Relaxed point defects in SrAl2O4 (C2)

Each is one defect in a periodic cell, named by the atoms that it adds and removes. Nearby atoms may have rearranged, and its site needn't be the most stable one. Unless it was free, the lattice is the bulk crystal's, which may come from another functional.

One Sr vacancy (Al16O32Sr7, charge -1, atomic moments summing to 0.9 μB), relaxed in r2SCAN:
55
Lattice="0.536 5.0674 -8.4848 -0.536 5.0674 8.4848 8.9751 5.0674 -0.0057" pbc="T T T"
Sr 5.105 7.624 -6.485
O 3.471 5.768 -6.339
Al 3.233 4.995 -4.805
O 6.393 6.444 -4.645
Al 7.794 7.507 -4.625
O 4.737 9.145 -4.278
O 9.131 11.811 -3.877
Al 6.18 10.052 -3.8
O 2.954 6.275 -3.667
Al 1.714 7.507 -3.727
O 7.523 8.929 -3.679
O 1.659 3.226 -2.232
O 5.718 5.395 -2.173
O 1.937 8.272 -2.156
O 6.05 10.662 -2.168
Sr 4.483 7.559 -2.061
Sr 8.94 10.187 -1.995
Al 1.575 2.746 -0.54
Al 6.001 5.2 -0.468
Al 1.606 7.793 -0.5
Al 6.019 10.251 -0.475
O 1.689 6.051 -0.343
O 6.119 8.525 -0.268
O 8.955 13.39 -0.265
O 7.474 6.044 -0.116
O 0.061 3.411 0.02
O 4.529 10.979 0.04
O 2.985 3.514 0.186
O 4.559 5.933 0.195
O 7.436 11.053 0.184
O 2.909 8.595 0.345
Al 7.517 7.688 0.448
Al 7.505 12.807 0.44
Al 2.984 5.237 0.493
Al 2.939 10.342 0.48
Sr -0.073 5.033 2.086
Sr 4.394 7.6 2.102
O 2.729 5.595 2.184
O 7.375 8.068 2.155
O 7.321 12.911 2.162
O 1.627 8.678 3.504
O 1.378 3.799 3.678
O 5.85 6.409 3.717
Al 2.711 4.931 3.804
Al 7.235 7.493 3.808
O 4.169 9.151 4.098
O 8.7 11.687 4.333
Al 1.207 7.489 4.705
O 6.949 8.96 4.746
Al 5.573 10.018 4.683
O 2.511 6.32 4.856
Sr 3.969 7.641 6.47
Sr 8.481 10.094 6.482
O 1.211 6.085 7.989
O 5.532 8.541 8.313

One interstitial O atom (Al16O33Sr8, charge -2), loosely relaxed in r2SCAN:
57
Lattice="0.536 5.0674 -8.4848 -0.536 5.0674 8.4848 8.9751 5.0674 -0.0057" pbc="T T T"
Sr 5.158 7.687 -6.504
Sr 9.078 9.974 -6.237
O 1.975 3.891 -4.794
Al 3.318 5.046 -4.719
Al 7.849 7.401 -4.62
O 4.656 9.18 -4.526
Al 6.231 10.039 -4.422
O 6.309 6.648 -4.277
O 7.777 9.105 -4.253
O 9.181 11.786 -4.186
Al 1.682 7.616 -3.774
O 2.993 6.454 -3.727
O 6.052 10.041 -2.471
Sr 4.749 7.537 -2.221
O 1.55 8.253 -2.155
Sr 8.991 10.1 -2.2
O 1.889 3.275 -2.1
O 6.126 5.388 -1.853
Al 6.033 10.077 -0.74
Al 1.641 2.749 -0.454
Al 1.535 7.786 -0.477
O 1.526 6.032 -0.345
O 7.486 10.963 -0.278
O 6.077 8.419 -0.19
O 4.584 10.896 -0.197
O 0.025 3.36 -0.091
O 6.09 13.462 -0.106
Al 5.976 5.122 0.047
O 4.405 5.981 -0.009
O 8.966 13.473 0.103
O 7.562 5.992 0.227
O 2.901 8.562 0.283
Al 3.05 10.3 0.442
Al 7.495 12.573 0.39
O 2.834 3.566 0.516
Al 2.895 5.311 0.492
Al 7.523 7.7 0.481
Sr 0.028 5.076 1.889
Sr 4.542 7.533 1.993
O 5.887 4.983 2.066
O 2.591 5.846 2.143
O 3.126 10.675 2.146
O 7.524 12.295 2.128
O 7.377 8.126 2.171
O 1.316 3.929 3.66
Al 2.67 5.043 3.709
Al 7.244 7.691 3.859
O 5.778 6.767 4.112
O 4.224 9.268 4.347
O -0.252 6.746 4.65
O 7.097 9.165 4.749
O 2.567 6.408 4.801
Al 1.286 7.599 4.805
Al 5.647 10.118 4.934
Sr 4.337 7.418 6.173
Sr 8.332 10.191 6.662
O 1.175 6.081 8.179

O in place of one Al atom (Al15O33Sr8, charge +1), loosely relaxed in r2SCAN:
56
Lattice="0.536 5.0674 -8.4848 -0.536 5.0674 8.4848 8.9751 5.0674 -0.0057" pbc="T T T"
Sr 5.106 7.642 -6.57
Sr 0.509 5.029 -6.435
O 3.385 5.766 -6.209
O 6.44 6.369 -4.812
Al 7.807 7.469 -4.783
O 1.94 3.862 -4.74
Al 3.22 5.035 -4.66
O 4.803 9.131 -4.48
O 9.083 11.487 -4.262
Al 6.207 10.035 -3.891
O 7.558 8.916 -3.841
O 1.869 7.528 -3.682
O 2.948 6.511 -3.546
O 1.51 2.882 -2.191
Sr 4.705 7.801 -2.155
O 5.831 10.382 -2.223
O 6.116 5.756 -2.088
Sr 9.059 10.076 -2.146
O 2.253 8.597 -2.031
Al 1.499 2.656 -0.462
O 1.702 6.074 -0.475
Al 1.649 7.816 -0.523
Al 5.971 10.227 -0.496
Al 5.999 5.262 -0.408
O 0.022 8.407 -0.287
O 1.524 0.941 -0.126
O 6.032 8.514 -0.13
O 0.004 3.414 0.034
O 7.418 11.075 -0.006
O 2.966 3.457 0.064
O 4.482 10.95 0.071
O 4.5 5.872 0.275
Al 7.491 12.807 0.279
Al 2.903 5.172 0.44
O 7.396 6.021 0.352
O 2.808 8.59 0.537
Al 7.471 7.759 0.55
Al 2.931 10.336 0.599
Sr 8.819 10.252 1.94
Sr 4.562 7.659 2.031
O 7.496 13.022 2.024
O 2.389 5.288 2.124
O 7.35 8.228 2.236
O 1.562 3.368 3.752
Al 2.746 4.865 3.769
O 5.861 6.473 3.753
Al 7.25 7.565 3.854
O 8.71 11.618 4.16
O 4.114 9.318 4.447
Al 1.175 7.445 4.639
O 2.5 6.288 4.715
Al 5.661 10.111 4.793
O 6.97 8.934 4.9
Sr 3.918 7.527 6.436
Sr 8.499 10.221 6.44
O 5.524 8.57 8.186

O in place of one Al atom (Al15O33Sr8, charge -1), loosely relaxed in r2SCAN:
56
Lattice="0.536 5.0674 -8.4848 -0.536 5.0674 8.4848 8.9751 5.0674 -0.0057" pbc="T T T"
Sr 0.554 4.997 -6.54
Sr 5.071 7.638 -6.516
O 7.905 8.119 -6.365
O 3.393 5.827 -6.022
O 6.409 6.432 -4.755
O 1.891 3.822 -4.701
Al 7.783 7.529 -4.71
O 0.439 6.892 -4.62
Al 3.328 4.879 -4.532
O 4.832 9.128 -4.305
O 1.364 7.891 -4.012
Al 6.282 10.055 -3.766
O 7.664 8.963 -3.698
O 3.085 5.597 -2.986
Sr 0.765 5.164 -2.483
Sr 4.375 7.472 -2.25
O 1.49 2.722 -2.167
O 6.141 5.554 -2.165
O 5.885 10.78 -2.232
O 2.223 8.53 -1.756
Al 5.887 10.278 -0.56
Al 5.988 5.261 -0.472
Al 1.417 2.606 -0.427
O 5.975 8.534 -0.42
Al 1.59 7.858 -0.301
O 5.941 3.518 -0.197
O 1.531 6.089 -0.191
O 8.885 13.49 -0.178
O 1.47 0.922 0.036
O 4.438 5.953 -0.011
O 2.866 3.478 0.074
O 8.929 8.464 0.052
O 4.369 10.903 0.096
O 7.206 11.106 0.248
Al 2.925 5.198 0.4
O 7.275 6.076 0.395
Al 7.343 7.828 0.415
Al 7.374 12.83 0.394
Al 2.883 10.308 0.785
O 2.572 8.59 0.969
Sr -0.091 5.185 1.838
Sr 4.506 7.484 2.041
O 2.851 5.399 2.134
O 7.104 8.376 2.078
O 1.384 3.718 3.421
O 6.128 6.314 3.631
Al 7.231 7.66 3.654
Al 2.793 4.858 3.776
O 4.337 9.046 4.117
O 8.682 11.604 4.085
Al 1.135 7.386 4.628
O 2.472 6.263 4.727
Al 5.716 10.033 4.687
O 7.091 8.937 4.794
Sr -0.171 4.918 6.277
Sr 3.809 7.691 6.46

O in place of one Al atom (Al15O33Sr8, charge +2, atomic moments summing to 0.8 μB), loosely relaxed in r2SCAN:
56
Lattice="0.536 5.0674 -8.4848 -0.536 5.0674 8.4848 8.9751 5.0674 -0.0057" pbc="T T T"
Sr 5.093 7.603 -6.583
Sr 0.544 4.967 -6.424
O 3.466 5.564 -6.229
Al 7.835 7.519 -4.842
O 6.432 6.469 -4.749
O 1.931 3.901 -4.616
Al 3.242 5.032 -4.606
O 4.798 9.161 -4.524
O 8.863 11.443 -4.192
O 7.615 9.069 -4.051
Al 6.183 10.079 -3.939
O 1.972 7.637 -3.559
O 3.092 6.56 -3.53
O 2.24 8.407 -2.343
Sr 4.837 7.801 -2.155
O 5.908 10.268 -2.227
O 1.349 2.784 -2.126
O 6.286 5.836 -2.016
Sr 8.931 9.968 -2.041
O 1.703 6.004 -0.566
Al 1.628 7.723 -0.643
Al 5.979 10.198 -0.489
Al 1.494 2.619 -0.4
Al 6.02 5.254 -0.367
O 0.037 8.369 -0.445
O 1.502 0.903 -0.062
O 6.055 8.493 -0.091
O 4.49 10.951 0.023
O 7.437 11.039 -0.042
O 0.011 3.379 0.142
O 2.97 3.424 0.069
O 4.491 5.854 0.237
O 2.87 8.563 0.221
Al 7.526 12.773 0.207
Al 2.899 5.144 0.405
O 7.386 5.997 0.468
Al 2.953 10.287 0.536
Al 7.47 7.738 0.64
Sr 4.492 7.666 1.93
Sr 8.794 10.272 1.982
O 7.614 12.951 1.952
O 2.38 5.336 2.092
O 7.29 8.263 2.295
Al 2.76 4.93 3.736
O 1.541 3.445 3.813
O 5.681 6.606 3.854
Al 7.091 7.647 3.897
O 8.692 11.645 4.166
O 4.12 9.423 4.615
O 2.495 6.315 4.731
Al 1.148 7.448 4.701
Al 5.685 10.197 4.851
O 6.969 9.001 4.953
Sr 3.998 7.51 6.399
Sr 8.379 10.382 6.503
O 5.552 8.563 8.18

O in place of one Al atom (Al15O33Sr8, charge -2, atomic moments summing to 0.9 μB), loosely relaxed in r2SCAN:
56
Lattice="0.536 5.0674 -8.4848 -0.536 5.0674 8.4848 8.9751 5.0674 -0.0057" pbc="T T T"
Sr 0.526 5.075 -6.504
Sr 5.037 7.693 -6.459
O 7.815 8.208 -6.271
O 3.327 5.85 -6.111
O 6.437 6.397 -4.781
Al 3.329 4.844 -4.66
Al 7.76 7.556 -4.634
O 9.202 11.593 -4.557
O 4.858 9.086 -4.058
Al 6.315 10.07 -3.665
O 7.655 8.946 -3.583
O 3.162 5.568 -3.118
Sr 0.896 5.466 -2.477
O 1.609 2.926 -2.192
O 6.084 5.48 -2.222
Sr 4.286 7.428 -2.224
O 5.966 10.874 -2.156
O 1.89 7.957 -1.838
Al 1.434 2.646 -0.482
Al 5.955 5.246 -0.523
Al 5.906 10.322 -0.513
O 5.977 8.571 -0.388
O 5.93 3.521 -0.168
O 4.388 5.959 -0.167
Al 1.522 7.738 -0.172
O 8.87 13.482 -0.025
O 2.874 3.46 0.141
O 8.933 8.415 0.08
O 4.375 10.959 0.073
O 1.507 6.018 0.225
O 7.236 6.059 0.332
Al 7.345 7.801 0.4
O 7.173 11.13 0.383
Al 3.002 5.158 0.525
Al 7.338 12.856 0.511
Al 2.876 10.359 0.703
O 2.686 8.625 0.789
Sr 4.624 7.517 1.95
Sr 8.756 10.152 1.964
O 7.091 8.251 2.089
O 3.468 5.31 2.191
O 1.658 3.876 3.21
O 1.414 8.809 3.62
O 5.948 6.312 3.675
Al 7.254 7.508 3.688
Al 2.996 4.951 3.804
O 0.464 3.676 3.948
O 4.339 9.04 3.971
O 8.661 11.639 4.172
Al 1.131 7.436 4.645
Al 5.699 9.984 4.626
O 2.446 6.27 4.752
O 7.01 8.831 4.802
Sr -0.187 4.71 6.222
Sr 3.848 7.76 6.429
O 0.957 5.984 8.341

Al in place of one O atom (Al17O31Sr8, charge +1), loosely relaxed in r2SCAN:
56
Lattice="0.536 5.0674 -8.4848 -0.536 5.0674 8.4848 8.9751 5.0674 -0.0057" pbc="T T T"
Sr 0.617 5.218 -6.566
Sr 5.115 7.67 -6.462
O 3.38 5.683 -6.304
O 7.871 8.15 -6.299
O 1.838 4.016 -4.675
Al 3.271 5.068 -4.687
Al 7.764 7.589 -4.654
O 9.238 11.812 -4.471
O 4.668 9.117 -4.064
O 2.946 6.427 -3.655
Al 1.64 7.596 -3.716
Al 6.133 10.046 -3.725
O 7.475 8.934 -3.624
Sr 0.462 4.971 -2.73
O 1.697 2.886 -2.197
O 6.135 5.593 -2.208
O 6.104 10.926 -2.229
Sr 4.456 7.568 -1.958
O 1.408 7.843 -2.003
O 6.325 8.627 -0.605
Al 6.171 10.349 -0.604
Al 1.655 2.702 -0.472
Al 6.138 5.246 -0.499
Al 1.437 7.83 -0.245
O 3.245 3.231 0.041
O 4.597 5.93 0.002
O 8.951 13.809 0.026
O 7.557 6.13 0.081
O 4.684 10.904 0.117
O 7.689 11.073 0.117
O 0.192 3.578 0.275
Al 3.155 4.969 0.284
Al 0.58 5.464 0.27
O 2.951 8.571 0.25
Al 7.487 7.844 0.396
Al 3.077 10.323 0.501
Al 7.565 12.871 0.498
O 3.048 5.071 2.031
O 7.03 8.087 2.056
Sr 4.228 7.399 2.185
Sr 8.266 10.029 2.79
O 5.855 6.233 3.589
O 6.049 11.357 3.6
Al 2.755 4.929 3.741
Al 7.104 7.418 3.688
O 1.254 4.09 4.041
O 4.159 9.208 4.244
O 2.687 6.575 4.343
O 8.671 11.794 4.363
Al 1.244 7.509 4.596
O 6.991 8.885 4.664
Al 5.646 10.035 4.668
Sr 3.994 7.674 6.411
Sr 8.485 10.167 6.482
O 5.639 8.568 8.224
O 1.111 6.029 8.269

Al in place of one O atom (Al17O31Sr8, charge +3), loosely relaxed in r2SCAN:
56
Lattice="0.536 5.0674 -8.4848 -0.536 5.0674 8.4848 8.9751 5.0674 -0.0057" pbc="T T T"
Sr 0.608 5.002 -6.418
Sr 4.929 7.544 -6.419
Al 7.887 7.462 -4.803
Al 3.34 4.951 -4.554
O 1.904 3.943 -4.534
O 4.779 9.167 -4.342
Al 1.858 7.608 -3.894
Al 6.243 10.037 -3.878
O 7.55 8.858 -3.815
O 3.057 6.417 -3.633
Al 8.66 12.972 -2.474
O 1.451 8.348 -2.328
Sr 4.768 7.574 -2.186
O 6.207 10.698 -2.239
O 1.528 2.705 -2.053
O 6.333 5.64 -2.083
Sr 8.961 9.754 -2.017
O 8.674 13.226 -0.702
Al 1.503 7.711 -0.622
O 1.568 5.993 -0.476
Al 5.97 10.239 -0.544
Al 6.013 5.237 -0.378
Al 1.56 2.647 -0.291
O 6.094 8.508 -0.322
O 5.958 3.497 -0.102
O 4.473 6.002 -0.101
O 4.402 10.886 -0.107
O 1.467 0.931 0.076
O 0.002 3.342 0.071
O 2.965 3.512 0.213
O 2.677 8.527 0.301
O 7.306 10.997 0.263
Al 2.962 5.264 0.358
O 7.393 6.03 0.399
Al 7.346 12.717 0.407
Al 2.933 10.233 0.548
Al 7.418 7.789 0.568
Sr 0.028 5.173 1.984
O 2.778 5.7 2.04
Sr 4.342 7.617 2.047
O 7.777 13.058 2.049
O 7.323 8.329 2.23
O 2.996 10.511 2.269
O 1.536 3.789 3.46
O 5.994 6.31 3.523
Al 2.811 5.015 3.653
Al 7.188 7.52 3.718
O 5.989 11.407 3.673
O -0.221 6.557 4.249
O 4.265 9.168 4.437
O 2.63 6.412 4.675
Al 1.23 7.446 4.71
Al 5.719 10.08 4.768
O 7.028 8.816 4.994
Sr 3.891 7.558 6.5
Sr 8.343 10.868 6.636
